Relaxed structures from a DFT study of Co on Ge's site in GeO2 (P42/mnm)

They can include metastable forms and reference structures, such as a clean host or a free molecule. Learned potentials proposed many of the starting structures, and made any amorphous part.

A periodic cell (CoGe47O96, net moment 1 μB), relaxed in HSE06:
144
Lattice="0 8.8155 8.5845 8.8155 0 -8.5845 0 8.8155 -8.5845" pbc="T T T"
O 7.47 7.463 -14.308
O 7.967 5.266 -12.878
Ge 6.613 6.613 -12.876
O 5.263 7.964 -12.877
O 7.962 9.669 -12.878
O 7.463 7.467 -11.444
Ge 4.406 8.814 -11.445
Ge 8.813 8.819 -11.444
O 5.758 10.166 -11.445
O 7.465 11.874 -11.445
O 7.96 5.26 -10.014
Ge 6.61 6.612 -10.015
O 5.256 7.958 -10.013
O 3.55 9.664 -10.013
O 7.961 9.67 -10.013
Ge 6.611 11.02 -10.012
O 5.262 12.37 -10.013
O 7.967 14.081 -10.013
O 7.464 3.056 -8.579
O 5.753 5.761 -8.583
O 3.049 7.457 -8.58
O 7.464 7.464 -8.584
Ge 4.401 8.81 -8.579
O 1.353 10.161 -8.583
O 5.757 10.165 -8.584
O 7.466 11.875 -8.584
O 7.47 16.278 -8.583
O 7.981 0.834 -7.153
Ge 6.611 2.204 -7.153
O 5.241 3.574 -7.153
O 3.521 5.294 -7.153
O 7.961 5.262 -7.153
Co 2.204 6.612 -7.153
Ge 6.61 6.613 -7.153
O 0.886 7.93 -7.153
O 5.263 7.963 -7.153
O 3.555 9.671 -7.153
O 7.963 9.668 -7.153
Ge 2.205 11.018 -7.153
Ge 6.611 11.02 -7.153
O 5.26 12.371 -7.153
O 7.96 14.076 -7.153
Ge 6.613 15.426 -7.153
O 5.759 1.352 -5.727
O 3.055 3.063 -5.724
O 7.464 3.056 -5.727
Ge 4.395 4.421 -5.718
O 1.359 5.767 -5.727
O 5.753 5.761 -5.724
O 3.049 7.457 -5.727
O 7.464 7.464 -5.722
Ge 0.012 8.803 -5.718
Ge 4.401 8.81 -5.727
O 1.353 10.161 -5.724
O 5.757 10.165 -5.723
O 3.056 11.873 -5.722
O 7.466 11.875 -5.723
Ge 4.407 13.224 -5.723
O 5.759 14.575 -5.722
O 3.555 0.856 -4.293
Ge 2.204 2.206 -4.292
Ge 6.611 2.204 -4.291
O 0.857 3.56 -4.294
O 5.261 3.555 -4.294
O 3.555 5.261 -4.286
O 7.96 5.26 -4.293
Ge 2.204 6.612 -4.302
Ge 6.61 6.612 -4.292
O 0.853 7.963 -4.286
O 5.256 7.958 -4.294
O 3.55 9.664 -4.294
O 7.961 9.67 -4.293
Ge 2.203 11.018 -4.292
Ge 6.611 11.02 -4.295
O 0.852 12.368 -4.293
O 5.262 12.37 -4.293
O 3.555 14.077 -4.292
Ge 2.204 15.427 -4.289
O 3.059 3.055 -2.86
Ge 0.001 4.41 -2.862
Ge 4.41 4.405 -2.86
O 1.351 5.759 -2.862
O 5.76 5.757 -2.86
O 3.057 7.465 -2.862
O 7.463 7.467 -2.862
Ge 4.406 8.814 -2.862
Ge 8.813 8.819 -2.863
O 1.349 10.169 -2.86
O 5.758 10.166 -2.862
O 3.059 11.871 -2.862
O 7.465 11.874 -2.862
Ge 0.001 13.225 -2.861
Ge 4.41 13.221 -2.863
O 1.351 14.574 -2.86
O 5.76 14.573 -2.862
O 3.057 16.281 -2.86
Ge 2.203 2.203 -1.43
O 0.852 3.553 -1.429
O 3.555 5.261 -1.43
Ge 2.204 6.612 -1.433
Ge 6.613 6.613 -1.43
O 0.853 7.963 -1.43
O 5.263 7.964 -1.429
O 3.555 9.671 -1.429
O 7.962 9.669 -1.428
Ge 2.204 11.021 -1.43
Ge 6.611 11.02 -1.431
O 0.857 12.375 -1.428
O 5.261 12.37 -1.428
O 3.555 14.076 -1.437
Ge 2.204 15.428 -1.42
O 0.853 16.779 -1.437
O 3.056 3.057 0
Ge 0.001 4.409 0.001
Ge 4.407 4.409 0.001
O 1.35 5.759 0
O 5.759 5.76 0
O 3.057 7.465 0
Ge 0 8.815 0.001
Ge 4.406 8.815 0.001
O 1.351 10.167 0
O 5.759 10.168 0.005
O 3.055 11.878 0.002
Ge 0.006 13.23 0.005
Ge 4.395 13.236 -0.004
O 1.359 14.583 0.005
Ge 0.012 17.619 -0.004
O 0.854 3.554 1.431
O 3.553 5.262 1.431
Ge 2.204 6.612 1.431
O 0.854 7.962 1.431
O 5.262 7.962 1.431
O 3.554 9.67 1.431
Ge 2.203 11.021 1.431
O 0.853 12.369 1.431
Ge 0.001 4.409 2.861
O 1.35 5.759 2.863
O 3.057 7.465 2.863
Ge 0 8.815 2.862
Ge 4.406 8.815 2.861
O 1.351 10.167 2.862
Ge 0.006 13.23 2.857
O 0.853 7.963 4.292
O 1.349 10.169 5.722

A periodic cell (CoGe47O96, charge -2, net moment 3 μB), relaxed in HSE06:
144
Lattice="0 8.8155 8.5845 8.8155 0 -8.5845 0 8.8155 -8.5845" pbc="T T T"
O 7.449 7.45 -14.301
O 7.966 5.267 -12.879
O 5.267 7.967 -12.879
O 7.962 9.669 -12.86
Ge 6.615 11.016 -12.873
Ge 8.807 4.409 -11.447
O 7.463 7.463 -11.444
Ge 4.408 8.807 -11.447
O 5.76 10.163 -11.443
O 7.468 11.871 -11.443
O 7.958 5.269 -10.013
Ge 6.611 6.611 -10.016
O 5.269 7.959 -10.013
O 3.572 9.668 -10.022
O 7.962 9.669 -10.013
Ge 6.608 11.022 -10.014
O 5.266 12.365 -10.023
O 7.963 14.058 -10.022
O 7.463 3.06 -8.584
Ge 4.407 4.408 -8.584
Ge 8.806 4.395 -8.584
O 5.76 5.761 -8.584
O 3.059 7.463 -8.584
O 7.466 7.467 -8.584
Ge 4.394 8.806 -8.584
O 5.76 10.162 -8.584
O 7.468 11.871 -8.584
O 5.263 3.552 -7.154
O 3.551 5.264 -7.154
O 7.958 5.269 -7.155
Ge 6.611 6.611 -7.151
O 5.269 7.959 -7.155
O 7.962 9.669 -7.155
Ge 2.206 11.022 -7.167
Ge 6.608 11.022 -7.154
Ge 6.609 15.425 -7.167
Ge 6.644 2.171 -7.139
Ge 2.171 6.645 -7.139
O 3.572 9.668 -7.146
O 5.266 12.365 -7.145
O 7.963 14.058 -7.146
O 7.918 0.897 -7.032
O 0.896 7.919 -7.032
O 5.716 1.377 -5.699
O 3.055 3.056 -5.717
O 7.438 3.1 -5.699
Ge 4.407 4.408 -5.728
Ge 8.807 4.409 -5.721
O 1.377 5.716 -5.699
O 5.759 5.76 -5.717
O 3.099 7.439 -5.699
O 7.463 7.463 -5.724
Ge 0 8.816 -5.749
Ge 4.408 8.807 -5.721
O 1.366 10.182 -5.717
O 5.76 10.163 -5.725
O 3.062 11.878 -5.728
O 7.468 11.871 -5.725
Ge 4.407 13.223 -5.722
O 5.752 14.568 -5.728
Ge 2.203 2.203 -4.282
O 5.259 3.557 -4.287
O 3.556 5.259 -4.287
O 7.966 5.267 -4.288
Ge 2.2 6.615 -4.289
Ge 6.612 6.613 -4.282
O 0.853 7.962 -4.275
O 5.267 7.967 -4.288
O 3.548 9.665 -4.295
O 7.962 9.669 -4.308
Ge 2.203 11.019 -4.301
Ge 6.614 11.016 -4.295
O 0.849 12.364 -4.295
O 5.258 12.372 -4.297
O 3.556 14.075 -4.297
Ge 6.612 15.428 -4.301
O 3.062 3.063 -2.855
Ge 4.407 4.408 -2.862
O 1.347 5.76 -2.858
O 5.752 5.753 -2.855
O 7.449 7.45 -2.867
O 3.055 7.469 -2.858
Ge 0 8.816 -2.866
Ge 4.407 8.824 -2.863
O 1.352 10.168 -2.859
O 5.716 10.193 -2.884
O 3.055 11.871 -2.866
O 7.438 11.915 -2.884
Ge 0.008 13.223 -2.863
Ge 4.407 13.223 -2.856
O 1.377 14.532 -2.884
O 5.759 14.575 -2.866
O 3.099 16.254 -2.884
O 7.918 9.712 -1.552
O 0.896 16.734 -1.552
Ge 2.206 2.207 -1.417
O 0.851 3.573 -1.437
O 3.549 5.267 -1.439
Ge 2.206 6.609 -1.429
Ge 6.609 6.609 -1.417
O 0.853 7.963 -1.428
O 5.242 7.964 -1.437
O 3.546 9.673 -1.428
Ge 2.204 11.02 -1.432
Ge 6.644 10.987 -1.445
O 0.857 12.362 -1.428
O 5.263 12.367 -1.43
O 3.551 14.079 -1.43
Ge 2.171 15.46 -1.445
Co 0 0 0.001
O 1.418 1.419 0.001
O 3.096 3.097 0.001
Ge 4.407 4.408 0.001
O 5.718 5.719 0.001
O 1.346 5.76 0.001
O 7.397 7.397 0.001
O 3.055 7.469 0.001
Ge 0 8.816 0.001
Ge 4.42 8.825 0.001
O 1.348 10.164 0.001
O 5.755 10.168 0.001
O 3.054 11.87 0.001
Ge 0.009 13.237 0.001
O 1.352 14.571 0.001
O 0.852 3.573 1.438
O 3.549 5.267 1.44
Ge 2.206 6.609 1.43
O 0.853 7.963 1.429
O 5.242 7.964 1.438
O 3.546 9.673 1.429
Ge 2.204 11.02 1.433
O 0.857 12.362 1.429
O 1.346 5.76 2.859
O 3.055 7.469 2.859
Ge 0 8.816 2.867
Ge 4.407 8.824 2.864
O 1.352 10.168 2.86
Ge 0.008 13.223 2.864
Ge 2.2 6.615 4.29
O 0.853 7.962 4.277
O 3.548 9.665 4.296
O 0.849 12.364 4.296
O 1.366 10.182 5.718
Ge 0 8.816 5.75

A periodic cell (CoGe47O96, net moment 1 μB), relaxed in DD-r2SCAN (24.9% exact exchange):
144
Lattice="0 8.7384 8.5328 8.7384 0 -8.5328 0 8.7384 -8.5328" pbc="T T T"
O 7.406 7.401 -14.221
O 7.894 5.222 -12.8
Ge 6.554 6.555 -12.798
O 5.219 7.891 -12.799
O 7.889 9.587 -12.8
O 7.4 7.404 -11.374
Ge 4.367 8.737 -11.375
Ge 8.735 8.741 -11.374
O 5.704 10.074 -11.375
O 7.402 11.772 -11.375
O 7.888 5.217 -9.953
Ge 6.552 6.554 -9.953
O 5.212 7.886 -9.951
O 3.516 9.582 -9.951
O 7.888 9.588 -9.952
Ge 6.553 10.923 -9.951
O 5.218 12.259 -9.952
O 7.894 13.96 -9.951
O 7.401 3.033 -8.528
O 5.7 5.708 -8.53
O 3.025 7.395 -8.529
O 7.401 7.402 -8.532
Ge 4.364 8.734 -8.527
O 1.337 10.071 -8.53
O 5.703 10.073 -8.531
O 7.403 11.773 -8.531
O 7.406 16.139 -8.53
O 7.905 0.833 -7.109
Ge 6.553 2.185 -7.109
O 5.201 3.537 -7.109
O 3.492 5.246 -7.109
O 7.888 5.218 -7.109
Co 2.184 6.554 -7.109
Ge 6.552 6.555 -7.109
O 0.876 7.862 -7.109
O 5.218 7.891 -7.109
O 3.52 9.589 -7.109
O 7.89 9.587 -7.109
Ge 2.185 10.922 -7.109
Ge 6.553 10.923 -7.109
O 5.216 12.26 -7.109
O 7.888 13.956 -7.109
Ge 6.554 15.292 -7.109
O 5.706 1.337 -5.691
O 3.03 3.038 -5.688
O 7.401 3.032 -5.691
Ge 4.357 4.381 -5.683
O 1.343 5.714 -5.69
O 5.7 5.708 -5.688
O 3.025 7.395 -5.69
O 7.401 7.402 -5.687
Ge 0.01 8.728 -5.683
Ge 4.363 8.734 -5.692
O 1.337 10.071 -5.688
O 5.703 10.073 -5.688
O 3.032 11.771 -5.687
O 7.403 11.773 -5.688
Ge 4.368 13.108 -5.688
O 5.705 14.445 -5.687
O 3.521 0.85 -4.266
Ge 2.184 2.186 -4.265
Ge 6.553 2.185 -4.265
O 0.852 3.526 -4.267
O 5.217 3.521 -4.267
O 3.52 5.217 -4.259
O 7.888 5.217 -4.266
Ge 2.184 6.554 -4.274
Ge 6.552 6.554 -4.265
O 0.847 7.891 -4.259
O 5.212 7.886 -4.267
O 3.516 9.582 -4.267
O 7.888 9.588 -4.266
Ge 2.183 10.922 -4.265
Ge 6.553 10.923 -4.267
O 0.847 12.258 -4.266
O 5.218 12.259 -4.266
O 3.52 13.956 -4.265
Ge 2.184 15.292 -4.263
O 3.034 3.031 -2.842
Ge 0.001 4.371 -2.844
Ge 4.371 4.367 -2.842
O 1.336 5.706 -2.844
O 5.707 5.704 -2.842
O 3.032 7.402 -2.844
O 7.4 7.404 -2.844
Ge 4.367 8.737 -2.844
Ge 8.735 8.741 -2.844
O 1.334 10.077 -2.842
O 5.704 10.074 -2.844
O 3.034 11.77 -2.844
O 7.402 11.772 -2.844
Ge 0.001 13.109 -2.842
Ge 4.371 13.106 -2.844
O 1.336 14.444 -2.842
O 5.707 14.443 -2.844
O 3.032 16.141 -2.842
Ge 2.183 2.184 -1.421
O 0.847 3.519 -1.42
O 3.52 5.218 -1.421
Ge 2.184 6.554 -1.423
Ge 6.554 6.555 -1.421
O 0.847 7.891 -1.421
O 5.219 7.891 -1.42
O 3.521 9.589 -1.42
O 7.889 9.587 -1.419
Ge 2.184 10.924 -1.421
Ge 6.553 10.923 -1.421
O 0.852 12.264 -1.419
O 5.217 12.259 -1.419
O 3.521 13.956 -1.427
Ge 2.184 15.292 -1.412
O 0.847 16.629 -1.427
O 3.032 3.033 0.001
Ge 0 4.37 0.002
Ge 4.368 4.37 0.002
O 1.335 5.706 0.001
O 5.705 5.706 0.001
O 3.032 7.403 0.001
Ge 0 8.738 0.002
Ge 4.368 8.738 0.002
O 1.336 10.075 0.001
O 5.705 10.076 0.005
O 3.03 11.776 0.002
Ge 0.004 13.113 0.006
Ge 4.357 13.119 -0.003
O 1.343 14.452 0.004
Ge 0.01 17.466 -0.003
O 0.848 3.52 1.423
O 3.519 5.219 1.423
Ge 2.184 6.554 1.423
O 0.848 7.89 1.423
O 5.218 7.89 1.423
O 3.52 9.588 1.423
Ge 2.183 10.925 1.423
O 0.847 12.258 1.423
Ge 0 4.37 2.845
O 1.335 5.706 2.846
O 3.032 7.403 2.846
Ge 0 8.738 2.845
Ge 4.368 8.738 2.845
O 1.336 10.075 2.846
Ge 0.004 13.113 2.841
O 0.847 7.891 4.267
O 1.334 10.077 5.688

A periodic cell (CoGe47O96, charge -2, net moment 3 μB), relaxed in DD-r2SCAN (24.9% exact exchange):
144
Lattice="0 8.7384 8.5328 8.7384 0 -8.5328 0 8.7384 -8.5328" pbc="T T T"
O 7.387 7.388 -14.213
O 7.894 5.224 -12.801
O 5.223 7.895 -12.801
O 7.889 9.587 -12.782
Ge 6.556 10.92 -12.796
Ge 8.73 4.37 -11.377
O 7.4 7.401 -11.374
Ge 4.369 8.731 -11.377
O 5.706 10.071 -11.373
O 7.405 11.77 -11.373
O 7.886 5.226 -9.952
Ge 6.553 6.554 -9.955
O 5.225 7.887 -9.951
O 3.538 9.586 -9.961
O 7.89 9.587 -9.951
Ge 6.551 10.926 -9.953
O 5.222 12.254 -9.962
O 7.89 13.938 -9.961
O 7.399 3.037 -8.531
Ge 4.369 4.37 -8.532
Ge 8.73 4.357 -8.532
O 5.707 5.708 -8.531
O 3.036 7.4 -8.531
O 7.403 7.404 -8.531
Ge 4.356 8.731 -8.531
O 5.707 10.071 -8.531
O 7.405 11.77 -8.531
Ge 6.581 2.157 -7.096
O 5.219 3.519 -7.11
O 3.518 5.22 -7.11
O 7.886 5.226 -7.111
Ge 2.156 6.583 -7.096
Ge 6.553 6.554 -7.108
O 5.225 7.887 -7.111
O 3.538 9.586 -7.102
O 7.89 9.587 -7.111
Ge 2.185 10.925 -7.122
Ge 6.551 10.926 -7.11
O 5.222 12.254 -7.101
O 7.89 13.938 -7.102
Ge 6.552 15.291 -7.122
O 7.844 0.894 -6.984
O 0.893 7.845 -6.984
O 5.662 1.364 -5.664
O 3.031 3.032 -5.682
O 7.374 3.077 -5.664
Ge 4.369 4.37 -5.691
Ge 8.73 4.37 -5.686
O 1.363 5.663 -5.664
O 5.706 5.707 -5.682
O 3.075 7.375 -5.664
O 7.4 7.401 -5.689
Ge -0.001 8.739 -5.714
Ge 4.369 8.731 -5.686
O 1.35 10.09 -5.681
O 5.706 10.071 -5.69
O 3.038 11.777 -5.693
O 7.405 11.77 -5.69
Ge 4.369 13.108 -5.687
O 5.699 14.439 -5.693
Ge 2.183 2.184 -4.256
O 5.215 3.523 -4.259
O 3.522 5.216 -4.259
O 7.894 5.224 -4.262
Ge 2.181 6.557 -4.263
Ge 6.554 6.555 -4.256
O 5.223 7.895 -4.262
O 3.514 9.583 -4.268
O 7.889 9.587 -4.281
Ge 2.183 10.922 -4.275
Ge 6.556 10.92 -4.267
O 0.843 12.253 -4.268
O 5.215 12.262 -4.271
O 3.522 13.954 -4.271
Ge 6.554 15.293 -4.275
O 0.848 7.89 -4.249
O 5.662 10.102 -2.866
O 7.374 11.815 -2.866
O 1.363 14.401 -2.866
O 3.075 16.114 -2.866
O 3.038 3.039 -2.837
Ge 4.369 4.37 -2.843
O 1.332 5.707 -2.84
O 5.699 5.7 -2.837
O 3.031 7.406 -2.84
O 7.387 7.388 -2.85
Ge -0.001 8.739 -2.848
Ge 4.368 8.747 -2.845
O 1.337 10.077 -2.841
O 3.031 11.771 -2.848
Ge 0.007 13.107 -2.845
Ge 4.368 13.108 -2.84
O 5.706 14.445 -2.848
O 7.844 9.632 -1.547
O 0.893 16.584 -1.547
Ge 2.185 2.186 -1.408
O 0.847 3.539 -1.428
O 3.515 5.223 -1.429
Ge 2.186 6.552 -1.42
Ge 6.552 6.553 -1.408
O 0.847 7.891 -1.419
O 5.199 7.891 -1.428
O 3.512 9.591 -1.419
Ge 2.184 10.924 -1.423
Ge 6.581 10.895 -1.435
O 0.851 12.251 -1.419
O 5.219 12.257 -1.42
O 3.518 13.959 -1.42
Ge 2.155 15.321 -1.435
Co -0.001 0 0.001
O 1.404 1.406 0.001
O 3.071 3.072 0.001
Ge 4.368 4.37 0.001
O 1.332 5.708 0.001
O 5.666 5.667 0.001
O 7.332 7.334 0.001
O 3.03 7.406 0.001
Ge -0.001 8.739 0.001
Ge 4.381 8.746 0.001
O 1.334 10.073 0.001
O 5.701 10.077 0.001
O 3.03 11.77 0.001
Ge 0.007 13.121 0.001
O 1.338 14.44 0.001
O 0.847 3.539 1.431
O 3.515 5.223 1.432
Ge 2.186 6.552 1.423
O 0.847 7.891 1.421
O 5.199 7.891 1.431
O 3.512 9.59 1.421
Ge 2.184 10.924 1.425
O 0.851 12.251 1.421
O 1.332 5.707 2.843
O 3.031 7.406 2.843
Ge 4.368 8.746 2.847
O 1.337 10.077 2.844
Ge 0.007 13.107 2.847
Ge -0.001 8.739 2.851
Ge 2.181 6.557 4.265
O 0.848 7.89 4.251
O 3.514 9.583 4.271
O 0.843 12.253 4.271
Ge -0.001 8.739 5.717
O 1.35 10.09 5.683

A periodic cell (CoGe47O96, net moment 1 μB), relaxed in r2SCAN:
144
Lattice="0 8.8232 8.6103 8.8232 0 -8.6103 0 8.8232 -8.6103" pbc="T T T"
O 7.477 7.471 -14.351
O 7.972 5.271 -12.916
Ge 6.618 6.618 -12.915
O 5.268 7.969 -12.916
O 7.967 9.679 -12.917
O 7.47 7.474 -11.478
Ge 4.41 8.822 -11.48
Ge 8.82 8.826 -11.478
O 5.761 10.173 -11.479
O 7.473 11.885 -11.479
O 7.966 5.266 -10.044
Ge 6.616 6.617 -10.045
O 5.262 7.964 -10.043
O 3.552 9.674 -10.043
O 7.967 9.68 -10.043
Ge 6.617 11.029 -10.042
O 5.267 12.379 -10.043
O 7.972 14.094 -10.043
O 7.471 3.06 -8.605
O 5.757 5.764 -8.608
O 3.055 7.467 -8.61
O 7.472 7.472 -8.61
Ge 4.405 8.817 -8.605
O 1.352 10.169 -8.608
O 5.76 10.172 -8.609
O 7.474 11.886 -8.609
O 7.477 16.294 -8.608
O 7.984 0.839 -7.175
Ge 6.617 2.206 -7.175
O 5.25 3.573 -7.175
O 3.529 5.294 -7.175
O 7.966 5.268 -7.175
Co 2.205 6.618 -7.175
Ge 6.616 6.619 -7.175
O 0.882 7.941 -7.175
O 5.268 7.968 -7.175
O 3.556 9.68 -7.175
O 7.968 9.678 -7.175
Ge 2.207 11.028 -7.175
Ge 6.617 11.029 -7.175
O 5.266 12.38 -7.175
O 7.966 14.09 -7.175
Ge 6.618 15.44 -7.175
O 5.763 1.352 -5.744
O 3.059 3.066 -5.741
O 7.471 3.06 -5.744
Ge 4.4 4.423 -5.735
O 1.356 5.768 -5.739
O 5.757 5.764 -5.741
O 3.055 7.467 -5.739
O 7.472 7.472 -5.739
Ge 0.011 8.812 -5.735
Ge 4.405 8.817 -5.744
O 1.352 10.169 -5.741
O 5.76 10.172 -5.74
O 3.06 11.884 -5.739
O 7.474 11.886 -5.74
Ge 4.411 13.235 -5.74
O 5.762 14.586 -5.739
O 3.557 0.857 -4.306
Ge 2.206 2.207 -4.305
Ge 6.617 2.206 -4.304
O 0.859 3.561 -4.306
O 5.267 3.556 -4.306
O 3.557 5.266 -4.298
O 7.966 5.266 -4.306
Ge 2.205 6.618 -4.314
Ge 6.616 6.617 -4.305
O 0.854 7.969 -4.298
O 5.262 7.964 -4.306
O 3.552 9.674 -4.306
O 7.967 9.679 -4.306
Ge 2.205 11.028 -4.305
Ge 6.617 11.029 -4.307
O 0.854 12.378 -4.306
O 5.267 12.379 -4.306
O 3.556 14.09 -4.305
Ge 2.205 15.441 -4.302
O 3.062 3.059 -2.868
Ge 0.001 4.413 -2.87
Ge 4.414 4.409 -2.868
O 1.35 5.763 -2.869
O 5.764 5.761 -2.868
O 3.06 7.473 -2.869
O 7.47 7.474 -2.871
Ge 4.41 8.822 -2.87
Ge 8.82 8.826 -2.871
O 1.349 10.176 -2.868
O 5.761 10.173 -2.871
O 3.062 11.882 -2.871
O 7.473 11.885 -2.871
Ge 0.001 13.237 -2.869
Ge 4.414 13.232 -2.871
O 1.35 14.586 -2.869
O 5.764 14.584 -2.871
O 3.06 16.296 -2.869
Ge 2.205 2.205 -1.434
O 0.854 3.555 -1.433
O 3.556 5.267 -1.434
Ge 2.205 6.618 -1.437
Ge 6.618 6.618 -1.434
O 0.854 7.969 -1.434
O 5.268 7.969 -1.433
O 3.557 9.681 -1.433
O 7.967 9.679 -1.433
Ge 2.206 11.03 -1.434
Ge 6.617 11.029 -1.435
O 0.859 12.384 -1.433
O 5.267 12.379 -1.433
O 3.557 14.089 -1.441
Ge 2.205 15.441 -1.425
O 0.854 16.792 -1.441
O 3.06 3.061 0
Ge 0.001 4.413 0.001
Ge 4.411 4.412 0.001
O 1.35 5.762 0
O 5.762 5.763 0
O 3.061 7.473 0
Ge 0 8.823 0.001
Ge 4.41 8.822 0.001
O 1.351 10.175 0
O 5.763 10.175 0.005
O 3.059 11.889 0.002
Ge 0.006 13.241 0.005
Ge 4.4 13.246 -0.004
O 1.356 14.592 0.001
Ge 0.011 17.636 -0.004
O 0.855 3.555 1.436
O 3.555 5.268 1.436
Ge 2.205 6.618 1.436
O 0.856 7.967 1.436
O 5.268 7.968 1.436
O 3.555 9.68 1.436
Ge 2.204 11.031 1.436
O 0.855 12.379 1.436
Ge 0.001 4.413 2.87
O 1.35 5.762 2.871
O 3.061 7.473 2.871
Ge 0 8.823 2.87
Ge 4.41 8.822 2.87
O 1.351 10.175 2.871
Ge 0.006 13.242 2.866
O 0.854 7.969 4.305
O 1.349 10.176 5.74

A periodic cell (CoGe47O96, charge -2, net moment 3 μB), relaxed in r2SCAN:
144
Lattice="0 8.8232 8.6103 8.8232 0 -8.6103 0 8.8232 -8.6103" pbc="T T T"
O 7.458 7.458 -14.344
O 7.972 5.273 -12.918
O 5.273 7.972 -12.918
O 7.967 9.679 -12.9
Ge 6.62 11.026 -12.912
Ge 8.815 4.412 -11.481
O 7.47 7.471 -11.478
Ge 4.412 8.815 -11.481
O 5.763 10.171 -11.477
O 7.476 11.883 -11.477
O 3.573 9.676 -10.052
O 5.272 12.375 -10.053
O 7.97 14.073 -10.052
O 7.964 5.275 -10.043
Ge 6.617 6.617 -10.047
O 5.275 7.964 -10.043
O 7.968 9.678 -10.043
Ge 6.614 11.032 -10.044
O 7.47 3.064 -8.61
Ge 4.411 4.412 -8.61
Ge 8.814 4.399 -8.61
O 5.764 5.765 -8.61
O 3.064 7.471 -8.61
O 7.474 7.475 -8.61
Ge 4.398 8.814 -8.61
O 5.764 10.17 -8.61
O 7.476 11.883 -8.61
Ge 6.65 2.173 -7.161
O 5.269 3.554 -7.175
O 3.553 5.27 -7.175
O 7.964 5.275 -7.176
Ge 6.617 6.617 -7.173
Ge 2.173 6.65 -7.161
O 5.275 7.964 -7.176
O 3.573 9.676 -7.168
O 7.968 9.678 -7.177
Ge 2.205 11.029 -7.189
Ge 6.614 11.032 -7.175
O 5.272 12.375 -7.166
O 7.97 14.073 -7.168
Ge 6.617 15.441 -7.189
O 7.928 0.895 -7.061
O 0.895 7.928 -7.061
Ge 0 8.823 -5.768
O 5.72 1.377 -5.717
O 3.059 3.06 -5.734
O 7.446 3.103 -5.717
Ge 4.411 4.412 -5.745
Ge 8.815 4.412 -5.738
O 1.376 5.721 -5.717
O 5.763 5.764 -5.734
O 3.102 7.447 -5.717
O 7.47 7.471 -5.741
Ge 4.412 8.815 -5.738
O 1.365 10.188 -5.734
O 5.763 10.171 -5.742
O 3.066 11.89 -5.746
O 7.476 11.883 -5.742
Ge 4.411 13.235 -5.739
O 5.757 14.581 -5.746
Ge 2.205 2.205 -4.294
O 5.265 3.559 -4.299
O 3.558 5.265 -4.299
O 7.972 5.273 -4.301
Ge 2.202 6.621 -4.302
Ge 6.618 6.618 -4.294
O 0.855 7.968 -4.289
O 5.273 7.972 -4.301
O 3.55 9.674 -4.308
O 7.967 9.679 -4.32
Ge 2.205 11.029 -4.315
Ge 6.62 11.026 -4.307
O 0.851 12.374 -4.308
O 5.265 12.382 -4.31
O 3.558 14.088 -4.31
Ge 6.618 15.441 -4.315
O 3.066 3.066 -2.863
Ge 4.411 4.412 -2.87
O 1.347 5.764 -2.867
O 5.757 5.757 -2.863
O 3.059 7.476 -2.867
O 7.458 7.458 -2.875
Ge 0 8.823 -2.875
Ge 4.411 8.832 -2.871
O 1.352 10.176 -2.868
O 5.72 10.2 -2.892
O 3.059 11.883 -2.875
O 7.446 11.926 -2.892
Ge 0.008 13.235 -2.871
Ge 4.411 13.235 -2.864
O 1.376 14.544 -2.892
O 5.763 14.587 -2.875
O 3.102 16.27 -2.892
O 7.928 9.718 -1.548
O 0.895 16.752 -1.548
Ge 2.205 2.206 -1.42
O 0.853 3.574 -1.441
O 3.551 5.272 -1.443
Ge 2.208 6.615 -1.433
Ge 6.617 6.618 -1.42
O 0.855 7.968 -1.432
O 5.249 7.97 -1.441
O 3.548 9.682 -1.433
Ge 2.206 11.03 -1.436
Ge 6.65 10.996 -1.448
O 0.859 12.372 -1.433
O 5.269 12.377 -1.434
O 3.553 14.093 -1.434
Ge 2.173 15.474 -1.448
Co 0 0 0.001
O 1.41 1.411 0.001
O 3.097 3.098 0.001
Ge 4.411 4.412 0.001
O 5.725 5.726 0.001
O 1.346 5.764 0.001
O 7.412 7.413 0.001
O 3.059 7.477 0.001
Ge 0 8.823 0.001
Ge 4.424 8.832 0.001
O 1.348 10.172 0.001
O 5.759 10.176 0.001
O 3.058 11.882 0.001
Ge 0.009 13.248 0.001
O 1.353 14.583 0.001
O 0.853 3.574 1.443
O 3.551 5.272 1.444
Ge 2.208 6.615 1.435
O 0.855 7.968 1.434
O 5.249 7.97 1.443
O 3.548 9.682 1.434
Ge 2.206 11.03 1.438
O 0.859 12.372 1.434
O 1.347 5.764 2.868
O 3.059 7.476 2.868
Ge 0 8.823 2.877
Ge 4.411 8.832 2.872
O 1.352 10.176 2.869
Ge 0.008 13.235 2.872
Ge 2.202 6.621 4.303
O 0.855 7.968 4.291
O 3.55 9.674 4.309
O 0.851 12.374 4.309
O 1.365 10.188 5.735
Ge 0 8.823 5.77
